Relaxed point defects in SrIn2Te2Se2 (Cccm)

Each is one defect in a periodic cell, named by the atoms that it adds and removes. Nearby atoms may have rearranged, and its site needn't be the most stable one. Unless it was free, the lattice is the bulk crystal's, which may come from another functional.

Mn in place of one In atom (In15MnSe16Sr8Te16, charge +1, atomic moments summing to 3.2 μB), relaxed in HSE06:
56
Lattice="-6.9838 0 11.3852 -6.9838 0 -11.3852 -6.9838 -11.4945 0" pbc="T T T"
Se -12.324 -8.644 -9.522
Se -8.714 -2.819 -9.4
Sr -10.377 -5.569 -8.528
Sr -6.987 -0.068 -8.546
Te -12.344 -10.676 -5.783
In -10.382 -8.747 -5.77
Te -12.103 -6.488 -5.785
In -14.069 -8.418 -5.729
Te -8.83 -4.955 -5.66
In -6.885 -3.005 -5.668
Te -8.601 -0.737 -5.673
In -10.545 -2.685 -5.637
Se -15.673 -8.567 -3.67
Se -8.8 -8.623 -3.699
Se -12.256 -2.889 -3.688
Se -5.188 -2.806 -3.698
Sr -13.921 -11.475 -2.881
Sr -10.487 -5.818 -2.881
Se -12.286 -8.656 -2.032
Se -8.725 -2.997 -2.009
Te -15.606 -10.786 -0.007
Te -8.579 -10.614 -0.006
In -10.703 -8.879 -0.004
In -17.499 -8.807 -0.002
In -13.941 -8.49 -0.009
Mn -6.872 -8.532 -0.01
Te -8.853 -6.75 0.001
Te -15.857 -6.523 -0.002
Te -12.088 -5.045 -0.01
Te -5.072 -4.993 -0.006
In -14.02 -3.07 -0.006
In -7.069 -3.098 0.001
In -10.378 -2.779 -0.01
In -3.417 -2.701 -0.01
Te -12.32 -0.818 -0.007
Te -5.398 -0.796 -0.001
Se -12.291 -8.649 2.021
Se -8.736 -2.996 1.999
Sr -13.921 -11.451 2.871
Sr -10.495 -5.807 2.872
Se -15.656 -8.561 3.663
Se -8.786 -8.614 3.688
Se -12.242 -2.879 3.677
Se -5.174 -2.799 3.689
In -6.886 -3.005 5.646
In -10.544 -2.685 5.641
In -10.382 -8.749 5.747
In -14.067 -8.424 5.734
Te -8.831 -4.954 5.651
Te -8.601 -0.737 5.661
Te -12.34 -10.682 5.772
Te -12.102 -6.492 5.774
Sr -10.379 -5.591 8.518
Sr -6.993 -0.071 8.535
Se -8.71 -2.825 9.383
Se -12.315 -8.644 9.508

Mn in place of one In atom (In15MnSe16Sr8Te16, atomic moments summing to 3.9 μB), relaxed in HSE06:
56
Lattice="-6.9838 0 11.3852 -6.9838 0 -11.3852 -6.9838 -11.4945 0" pbc="T T T"
Se -12.24 -8.562 -9.385
Se -8.722 -2.782 -9.404
Sr -13.941 -11.393 -8.552
Sr -10.541 -5.807 -8.535
Te -12.341 -10.729 -5.703
In -10.395 -8.781 -5.723
In -14.052 -8.457 -5.69
Te -12.108 -6.508 -5.668
Te -8.853 -4.983 -5.725
In -6.898 -3.034 -5.719
In -10.557 -2.714 -5.7
Te -8.605 -0.763 -5.718
Se -15.703 -8.636 -3.684
Se -8.748 -8.622 -3.702
Se -12.215 -2.868 -3.692
Se -5.258 -2.877 -3.696
Sr -6.998 -0.005 -2.861
Sr -10.42 -5.806 -2.847
Se -12.285 -8.65 -2.016
Se -8.731 -2.941 -2.003
Te -15.638 -10.743 -0.014
Te -8.483 -10.511 -0.036
In -10.683 -8.874 0.002
In -17.585 -8.775 0.012
In -13.951 -8.476 -0.005
Mn -6.743 -8.37 -0.046
Te -8.868 -6.706 0.024
Te -15.848 -6.498 0.015
Te -12.082 -5.003 -0.01
Te -5.1 -4.988 -0.016
In -7.06 -3.063 -0.009
In -14.029 -3.025 0.006
In -10.387 -2.732 -0.001
In -3.404 -2.705 -0.022
Te -12.316 -0.761 0.011
Te -5.379 -0.775 -0.008
Se -12.292 -8.657 2.013
Se -8.722 -2.929 1.995
Sr -7.021 -0.006 2.836
Sr -10.48 -5.766 2.857
Se -15.702 -8.62 3.678
Se -8.737 -8.605 3.696
Se -12.196 -2.869 3.684
Se -5.243 -2.882 3.685
Te -12.338 -10.731 5.665
In -10.392 -8.783 5.709
In -14.055 -8.463 5.691
Te -12.109 -6.512 5.691
Te -8.851 -4.98 5.703
In -6.901 -3.03 5.694
In -10.555 -2.708 5.707
Te -8.604 -0.758 5.708
Sr -13.87 -11.46 8.524
Sr -10.487 -5.831 8.535
Se -12.199 -8.606 9.361
Se -8.699 -2.82 9.387

Mn in place of one In atom (In15MnSe16Sr8Te16, charge -1, atomic moments summing to 4.6 μB), loosely relaxed in HSE06:
56
Lattice="-6.9838 0 11.3852 -6.9838 0 -11.3852 -6.9838 -11.4945 0" pbc="T T T"
Se -12.263 -8.598 -9.377
Se -8.74 -2.883 -9.379
Sr -13.949 -11.384 -8.587
Sr -10.521 -5.817 -8.557
Te -12.345 -10.725 -5.692
In -10.395 -8.779 -5.71
In -14.044 -8.444 -5.679
Te -12.095 -6.498 -5.658
Te -8.855 -4.977 -5.715
In -6.903 -3.025 -5.736
In -10.559 -2.704 -5.7
Te -8.607 -0.751 -5.72
Se -15.718 -8.632 -3.691
Se -8.734 -8.608 -3.707
Se -12.213 -2.853 -3.691
Se -5.266 -2.882 -3.706
Sr -13.98 -11.487 -2.842
Sr -10.397 -5.779 -2.795
Se -12.206 -8.648 -2
Se -8.732 -2.895 -2.014
Te -8.597 -10.756 -0.009
Te -15.624 -10.72 -0.009
In -17.633 -8.789 -0.004
In -10.495 -8.786 -0.003
In -13.878 -8.473 -0.005
Mn -6.86 -8.512 -0.009
Te -8.796 -6.555 0.001
Te -15.848 -6.538 -0.001
Te -12.122 -4.994 -0.01
Te -5.1 -4.98 -0.009
In -7.071 -3.06 -0.006
In -14.065 -3.046 -0.002
In -10.399 -2.745 -0.006
In -3.399 -2.692 -0.008
Te -12.332 -0.783 -0.002
Te -5.389 -0.777 -0.003
Se -12.21 -8.649 1.991
Se -8.732 -2.892 2.003
Sr -13.983 -11.478 2.829
Sr -10.404 -5.761 2.787
Se -15.705 -8.617 3.681
Se -8.719 -8.596 3.697
Se -5.251 -2.87 3.693
Se -12.195 -2.85 3.679
Te -12.348 -10.725 5.68
In -10.395 -8.782 5.686
In -14.045 -8.443 5.684
Te -12.094 -6.499 5.653
Te -8.853 -4.978 5.704
In -6.904 -3.022 5.708
In -10.558 -2.707 5.702
Te -8.61 -0.75 5.71
Sr -10.514 -5.833 8.548
Sr -13.945 -11.411 8.575
Se -12.259 -8.602 9.364
Se -8.732 -2.884 9.368

Mn in place of one In atom (In15MnSe16Sr8Te16, charge -2, atomic moments summing to 4 μB), relaxed in HSE06:
56
Lattice="-6.9838 0 11.3852 -6.9838 0 -11.3852 -6.9838 -11.4945 0" pbc="T T T"
Se -12.259 -8.601 -9.369
Se -8.724 -2.876 -9.371
Sr -13.956 -11.393 -8.574
Sr -10.534 -5.825 -8.543
Te -12.375 -10.748 -5.693
In -10.381 -8.82 -5.703
In -14.036 -8.425 -5.686
Te -12.064 -6.492 -5.652
Te -8.889 -4.977 -5.719
In -6.91 -3.047 -5.728
In -10.578 -2.657 -5.709
Te -8.573 -0.733 -5.715
Se -15.694 -8.635 -3.677
Se -8.709 -8.607 -3.694
Se -12.223 -2.855 -3.672
Se -5.281 -2.884 -3.688
Sr -13.976 -11.486 -2.852
Sr -10.39 -5.769 -2.81
Se -12.218 -8.648 -2.008
Se -8.728 -2.89 -2.016
Te -8.595 -10.753 -0.012
Te -15.621 -10.715 -0.008
In -17.635 -8.797 -0.005
In -10.505 -8.794 -0.008
In -13.876 -8.474 -0.003
Mn -6.861 -8.501 -0.009
Te -8.813 -6.554 0.002
Te -15.847 -6.546 0.002
Te -12.131 -4.985 -0.01
Te -5.094 -4.972 -0.012
In -7.064 -3.052 -0.009
In -14.061 -3.031 -0.004
In -10.395 -2.74 0.001
In -3.388 -2.684 -0.003
Te -12.329 -0.773 -0.001
Te -5.385 -0.774 -0.003
Se -12.211 -8.647 1.998
Se -8.718 -2.891 2.007
Sr -13.989 -11.485 2.84
Sr -10.42 -5.761 2.802
Se -15.693 -8.621 3.668
Se -8.706 -8.592 3.679
Se -5.283 -2.877 3.676
Se -12.224 -2.85 3.662
Te -12.38 -10.753 5.676
In -10.381 -8.826 5.686
In -14.035 -8.431 5.678
Te -12.068 -6.495 5.65
Te -8.887 -4.983 5.703
In -6.912 -3.051 5.72
In -10.578 -2.663 5.698
Te -8.575 -0.736 5.71
Sr -10.509 -5.848 8.533
Sr -13.941 -11.42 8.561
Se -12.255 -8.604 9.356
Se -8.727 -2.88 9.363
